Relaxed structures from a DFT study of AlMeCl2 adsorbed on amorphous Al2O3 with 7.2 OH per nm²

They can include metastable forms and reference structures, such as a clean host or a free molecule. Learned potentials proposed many of the starting structures, and made any amorphous part.

A slab (Al37CCl2H17O61), relaxed in r2SCAN+rVV10 with the first 52 atoms held:
118
Lattice="10.3634 0 0 -0.0736 10.699 0 0 0 33" pbc="T T F"
H 0.559 4.656 5
H 9.607 0.713 5.199
H 5.632 10.403 5.731
O 0.467 5.129 5.829
O 9.748 10.666 5.761
H 9.216 6.821 6.071
O 5.081 10.394 6.52
H 5.85 3.325 6.611
H 1.074 0.032 6.696
O 8.667 6.339 6.703
O 9.895 2.857 6.856
O 7.309 9.059 6.923
O 7.394 1.112 7.008
O 5.21 2.731 7.013
O 2.407 3.369 7.13
Al 9.449 4.684 7.081
Al 1.776 5.05 7.104
O 2.843 6.349 7.106
Al 8.641 10.293 7.097
O 1.708 0.529 7.281
Al 1.059 2.227 7.485
Al 5.694 1.061 7.626
O 7.882 4.029 7.639
O 9.609 8.793 7.656
Al 5.698 9.097 7.78
Al 8.473 2.212 7.85
Al 8.071 7.673 7.858
O 3.776 9.044 8.201
Al 3.864 3.176 8.336
O 0.419 4.942 8.326
O 9.387 0.712 8.424
Al 3.141 7.388 8.432
O 4.031 1.361 8.509
O 6.329 7.542 8.528
Al 2.936 10.63 8.5
O 5.972 10.427 8.972
Al 6.879 4.149 9.114
O 0.801 2.328 9.245
O 5.134 4.168 9.174
Al 10.305 8.272 9.16
O 1.593 7.613 9.329
O 9.011 7.104 9.36
O 7.605 2.534 9.503
O 2.728 4.054 9.619
Al 0.226 0.58 9.739
O 4.096 6.629 9.674
Al 0.954 4.024 9.782
O 1.936 10.629 9.955
O 7.274 5.504 10.122
Al 5.875 6.843 10.183
O 9.971 9.604 10.252
Al 4.009 4.947 10.604
Al 5.889 10.111 10.638
Al 8.889 5.932 10.704
O 10.066 4.559 10.958
Al 8.009 1.818 11.092
Al 1.993 7.269 11.081
O 9.737 1.321 11.219
O 6.381 8.446 11.194
O 4.387 10.525 11.495
O 6.88 0.549 11.575
O 2.486 5.655 11.574
O 5.235 5.974 11.618
O 0.287 7.44 11.68
Al 2.55 10.41 11.688
O 4.511 3.573 11.771
Al 10.097 9.133 11.895
O 2.748 8.538 12.055
O 7.611 3.119 12.173
O 2.311 1.429 12.327
O 8.627 5.94 12.513
O 0.877 10.232 12.542
Al 0.386 1.213 12.729
Al 3.491 2.592 12.838
Al 6.005 3.334 12.788
Al 9.703 4.387 12.827
Al 7.076 8.511 12.878
Al 5.358 0.241 13.016
O 8.828 8.627 12.965
O 0.321 2.932 13.317
Al 2.28 5.351 13.316
Al 5.143 6.138 13.319
O 5.064 1.903 13.489
O 0.57 5.549 13.548
Al 9.98 7.07 13.486
H 1.242 3.25 13.675
O 2.65 3.75 13.81
O 6.491 7.151 13.806
O 6.605 9.993 13.779
O 6.051 4.72 13.919
O 3.503 6.583 13.88
Al 2.868 8.343 13.896
O 3.838 9.964 13.921
O 9.393 0.942 13.961
Al 7.655 5.636 14.095
O 1.033 8.091 14.229
O 8.659 4.145 14.329
Al 8.009 10.675 14.679
H 3.924 10.286 14.842
Al 9.14 2.534 14.907
O 8.857 6.761 14.938
H 0.766 8.642 14.985
H 8.557 7.605 15.343
O 7.568 1.581 15.364
O 3.198 8.308 15.787
O 8.41 9.395 15.775
H 6.905 1.759 16.034
H 3.314 7.387 16.043
O 10.126 2.712 16.283
H 9.043 9.563 16.477
Cl 1.056 10.318 16.643
H 0.263 1.995 16.67
Cl 4.521 0.304 16.801
Al 2.982 9.439 17.192
C 3.087 8.53 18.891
H 2.341 7.735 18.978
H 4.07 8.08 19.054
H 2.914 9.22 19.72

A slab (Al37CCl2H17O61), relaxed in r2SCAN+rVV10 with the first 52 atoms held:
118
Lattice="10.3634 0 0 -0.0736 10.699 0 0 0 33" pbc="T T F"
H 0.559 4.656 5
H 9.607 0.713 5.199
H 5.632 10.403 5.731
O 0.467 5.129 5.829
O 9.748 10.666 5.761
H 9.216 6.821 6.071
O 5.081 10.394 6.52
H 5.85 3.325 6.611
H 1.074 0.032 6.696
O 8.667 6.339 6.703
O 9.895 2.857 6.856
O 7.309 9.059 6.923
O 7.394 1.112 7.008
O 5.21 2.731 7.013
O 2.407 3.369 7.13
Al 9.449 4.684 7.081
Al 1.776 5.05 7.104
O 2.843 6.349 7.106
Al 8.641 10.293 7.097
O 1.708 0.529 7.281
Al 1.059 2.227 7.485
Al 5.694 1.061 7.626
O 7.882 4.029 7.639
O 9.609 8.793 7.656
Al 5.698 9.097 7.78
Al 8.473 2.212 7.85
Al 8.071 7.673 7.858
O 3.776 9.044 8.201
Al 3.864 3.176 8.336
O 0.419 4.942 8.326
O 9.387 0.712 8.424
Al 3.141 7.388 8.432
O 4.031 1.361 8.509
O 6.329 7.542 8.528
Al 2.936 10.63 8.5
O 5.972 10.427 8.972
Al 6.879 4.149 9.114
O 0.801 2.328 9.245
O 5.134 4.168 9.174
Al 10.305 8.272 9.16
O 1.593 7.613 9.329
O 9.011 7.104 9.36
O 7.605 2.534 9.503
O 2.728 4.054 9.619
Al 0.226 0.58 9.739
O 4.096 6.629 9.674
Al 0.954 4.024 9.782
O 1.936 10.629 9.955
O 7.274 5.504 10.122
Al 5.875 6.843 10.183
O 9.971 9.604 10.252
Al 4.009 4.947 10.604
Al 5.882 10.12 10.636
Al 8.894 5.933 10.702
O 10.078 4.574 10.958
Al 8.013 1.811 11.091
Al 1.999 7.284 11.082
O 9.727 1.292 11.214
O 6.365 8.449 11.185
O 4.386 10.565 11.48
O 6.884 0.543 11.579
O 2.478 5.65 11.581
O 5.234 5.97 11.619
O 0.294 7.447 11.687
Al 2.558 10.415 11.689
O 4.485 3.591 11.789
Al 10.113 9.156 11.905
O 2.76 8.543 12.055
O 7.603 3.094 12.202
O 2.289 1.486 12.281
O 8.638 5.947 12.512
O 0.91 10.253 12.525
Al 0.402 1.24 12.73
Al 3.515 2.55 12.809
Al 6.002 3.361 12.791
Al 9.726 4.386 12.836
Al 7.075 8.521 12.857
Al 5.362 0.241 13.022
O 8.823 8.639 12.955
O 0.102 2.879 13.33
Al 2.265 5.431 13.314
Al 5.134 6.168 13.321
O 5.079 1.918 13.489
Al 9.963 7.074 13.47
O 0.571 5.537 13.588
O 6.498 7.163 13.788
O 6.607 9.986 13.778
O 2.822 3.831 13.881
O 6.035 4.74 13.92
O 3.502 6.603 13.877
Al 2.857 8.383 13.934
O 3.853 10.042 13.865
O 9.475 0.789 14.021
Al 7.643 5.666 14.093
O 0.994 8.075 14.179
O 8.629 4.201 14.372
Al 9.146 2.51 14.617
H 2.345 3.418 14.626
Al 8.024 10.621 14.684
H 3.782 10.225 14.819
O 8.854 6.785 14.942
H 0.889 8.345 15.101
O 7.596 1.598 15.231
H 8.554 7.631 15.345
H 6.826 1.925 15.699
O 3.01 8.647 15.684
Cl 2.504 1.503 15.769
O 8.332 9.373 15.843
O 10.014 2.717 16.217
H 3.095 7.919 16.297
H 9.961 3.645 16.479
H 8.853 9.56 16.627
Al 0.883 1.828 17.22
H 0.363 10.03 17.177
C 0.253 0.125 17.908
H 9.556 0.142 18.177
Cl 1.475 3.368 18.576
H 0.727 10.541 18.811

A slab (Al37CCl2H17O61), relaxed in r2SCAN+rVV10 with the first 52 atoms held:
118
Lattice="10.3634 0 0 -0.0736 10.699 0 0 0 33" pbc="T T F"
H 0.559 4.656 5
H 9.607 0.713 5.199
H 5.632 10.403 5.731
O 0.467 5.129 5.829
O 9.748 10.666 5.761
H 9.216 6.821 6.071
O 5.081 10.394 6.52
H 5.85 3.325 6.611
H 1.074 0.032 6.696
O 8.667 6.339 6.703
O 9.895 2.857 6.856
O 7.309 9.059 6.923
O 7.394 1.112 7.008
O 5.21 2.731 7.013
O 2.407 3.369 7.13
Al 9.449 4.684 7.081
Al 1.776 5.05 7.104
O 2.843 6.349 7.106
Al 8.641 10.293 7.097
O 1.708 0.529 7.281
Al 1.059 2.227 7.485
Al 5.694 1.061 7.626
O 7.882 4.029 7.639
O 9.609 8.793 7.656
Al 5.698 9.097 7.78
Al 8.473 2.212 7.85
Al 8.071 7.673 7.858
O 3.776 9.044 8.201
Al 3.864 3.176 8.336
O 0.419 4.942 8.326
O 9.387 0.712 8.424
Al 3.141 7.388 8.432
O 4.031 1.361 8.509
O 6.329 7.542 8.528
Al 2.936 10.63 8.5
O 5.972 10.427 8.972
Al 6.879 4.149 9.114
O 0.801 2.328 9.245
O 5.134 4.168 9.174
Al 10.305 8.272 9.16
O 1.593 7.613 9.329
O 9.011 7.104 9.36
O 7.605 2.534 9.503
O 2.728 4.054 9.619
Al 0.226 0.58 9.739
O 4.096 6.629 9.674
Al 0.954 4.024 9.782
O 1.936 10.629 9.955
O 7.274 5.504 10.122
Al 5.875 6.843 10.183
O 9.971 9.604 10.252
Al 4.009 4.947 10.604
Al 5.888 10.139 10.647
Al 8.889 5.94 10.726
O 10.046 4.542 10.942
Al 8.034 1.827 11.1
Al 1.991 7.261 11.071
O 9.738 1.307 11.191
O 6.362 8.455 11.179
O 4.381 10.549 11.506
O 6.87 0.6 11.569
O 2.461 5.631 11.562
O 5.225 5.975 11.61
O 0.265 7.409 11.652
Al 2.552 10.38 11.683
O 4.524 3.583 11.795
Al 10.097 9.125 11.898
O 2.755 8.512 12.051
O 2.28 1.452 12.307
O 7.738 3.079 12.338
O 0.906 10.218 12.504
O 8.604 5.878 12.552
Al 0.388 1.2 12.69
Al 3.522 2.539 12.778
Al 6.046 3.323 12.829
Al 9.619 4.348 12.805
Al 7.055 8.472 12.856
O 8.801 8.618 12.93
Al 5.326 0.213 13.067
O 0.059 2.855 13.341
Al 2.233 5.388 13.295
Al 5.142 6.124 13.315
Al 9.943 7.005 13.419
O 5.061 1.902 13.492
O 0.529 5.458 13.542
O 2.591 3.703 13.801
O 6.454 7.161 13.822
O 6.596 9.957 13.753
O 9.444 0.708 13.907
O 6.036 4.704 13.897
O 3.489 6.524 13.863
Al 2.851 8.313 13.926
O 3.84 10.01 13.902
H 1.682 3.336 13.956
O 1.004 8.003 14.136
Al 7.525 5.709 14.459
Al 9.128 2.375 14.59
O 8.622 4.18 14.704
Al 8.032 10.545 14.654
O 8.937 6.832 14.897
H 3.835 10.055 14.878
H 0.862 8.212 15.071
O 7.587 1.507 15.216
H 8.71 7.66 15.376
O 3.038 8.581 15.669
O 8.477 9.371 15.843
H 7.248 1.802 16.081
O 10.04 2.7 16.105
H 3.128 7.861 16.293
Al 8.996 4.245 16.6
H 0.701 5.691 16.581
Cl 6.931 5.718 16.637
H 8.051 9.322 16.701
H 10.099 2.054 16.813
C 10.318 5.455 17.347
H 9.898 6.397 17.701
Cl 7.812 2.912 17.948
H 0.486 4.989 18.183

A slab (Al37CCl2H17O61), relaxed in r2SCAN+rVV10 with the first 52 atoms held:
118
Lattice="10.3634 0 0 -0.0736 10.699 0 0 0 33" pbc="T T F"
H 0.559 4.656 5
H 9.607 0.713 5.199
H 5.632 10.403 5.731
O 0.467 5.129 5.829
O 9.748 10.666 5.761
H 9.216 6.821 6.071
O 5.081 10.394 6.52
H 5.85 3.325 6.611
H 1.074 0.032 6.696
O 8.667 6.339 6.703
O 9.895 2.857 6.856
O 7.309 9.059 6.923
O 7.394 1.112 7.008
O 5.21 2.731 7.013
O 2.407 3.369 7.13
Al 9.449 4.684 7.081
Al 1.776 5.05 7.104
O 2.843 6.349 7.106
Al 8.641 10.293 7.097
O 1.708 0.529 7.281
Al 1.059 2.227 7.485
Al 5.694 1.061 7.626
O 7.882 4.029 7.639
O 9.609 8.793 7.656
Al 5.698 9.097 7.78
Al 8.473 2.212 7.85
Al 8.071 7.673 7.858
O 3.776 9.044 8.201
Al 3.864 3.176 8.336
O 0.419 4.942 8.326
O 9.387 0.712 8.424
Al 3.141 7.388 8.432
O 4.031 1.361 8.509
O 6.329 7.542 8.528
Al 2.936 10.63 8.5
O 5.972 10.427 8.972
Al 6.879 4.149 9.114
O 0.801 2.328 9.245
O 5.134 4.168 9.174
Al 10.305 8.272 9.16
O 1.593 7.613 9.329
O 9.011 7.104 9.36
O 7.605 2.534 9.503
O 2.728 4.054 9.619
Al 0.226 0.58 9.739
O 4.096 6.629 9.674
Al 0.954 4.024 9.782
O 1.936 10.629 9.955
O 7.274 5.504 10.122
Al 5.875 6.843 10.183
O 9.971 9.604 10.252
Al 4.009 4.947 10.604
Al 5.898 10.114 10.637
Al 8.886 5.929 10.703
O 10.065 4.554 10.963
Al 8.01 1.818 11.093
Al 1.987 7.264 11.076
O 9.741 1.329 11.212
O 6.377 8.443 11.191
O 4.391 10.529 11.473
O 6.891 0.545 11.577
O 2.481 5.654 11.576
O 5.235 5.973 11.617
O 0.287 7.447 11.693
Al 2.557 10.411 11.706
O 4.503 3.579 11.778
Al 10.087 9.143 11.897
O 2.743 8.527 12.044
O 7.606 3.12 12.175
O 2.29 1.449 12.31
O 8.622 5.939 12.51
O 0.878 10.228 12.55
Al 0.377 1.209 12.726
Al 3.473 2.602 12.834
Al 5.999 3.332 12.793
Al 9.692 4.38 12.828
Al 7.063 8.512 12.876
Al 5.321 0.242 13.017
O 8.813 8.63 12.957
Al 2.272 5.364 13.319
Al 5.14 6.137 13.316
O 0.302 2.918 13.367
O 5.042 1.907 13.489
O 0.557 5.535 13.55
Al 9.974 7.068 13.475
H 1.241 3.25 13.684
O 2.629 3.756 13.816
O 6.486 7.149 13.806
O 6.556 9.984 13.779
O 3.711 10.051 13.837
O 9.344 0.933 13.907
O 6.046 4.72 13.922
O 3.505 6.591 13.883
Al 2.844 8.357 13.879
Al 7.651 5.639 14.096
O 8.652 4.146 14.332
O 1.037 8.061 14.25
H 3.49 10.52 14.673
Al 7.982 10.674 14.661
Al 9.121 2.514 14.878
O 8.857 6.768 14.933
H 0.848 8.209 15.197
O 7.534 1.591 15.332
H 8.555 7.612 15.338
O 3.242 8.388 15.743
O 8.359 9.411 15.773
H 3.515 7.496 15.984
H 6.991 1.768 16.102
Cl 2.751 0.677 16.369
O 9.974 2.442 16.351
H 9.058 9.537 16.423
H 0.416 2.913 16.556
Al 2.71 9.36 17.196
Cl 0.663 8.66 17.427
H 4.895 9.343 18.512
C 3.858 9.068 18.722
H 3.855 8.022 19.041
H 3.534 9.659 19.582

The free adsorbate (AlCCl2H3), relaxed in r2SCAN+rVV10:
7
AlCCl2H3
Al -0.101 0.601 -0.736
C 0.085 -0.622 0.738
H -0.794 -1.253 0.864
H 0.246 -0.073 1.669
H 0.957 -1.265 0.6
Cl 1.482 1.831 -1.318
Cl -1.877 0.781 -1.816
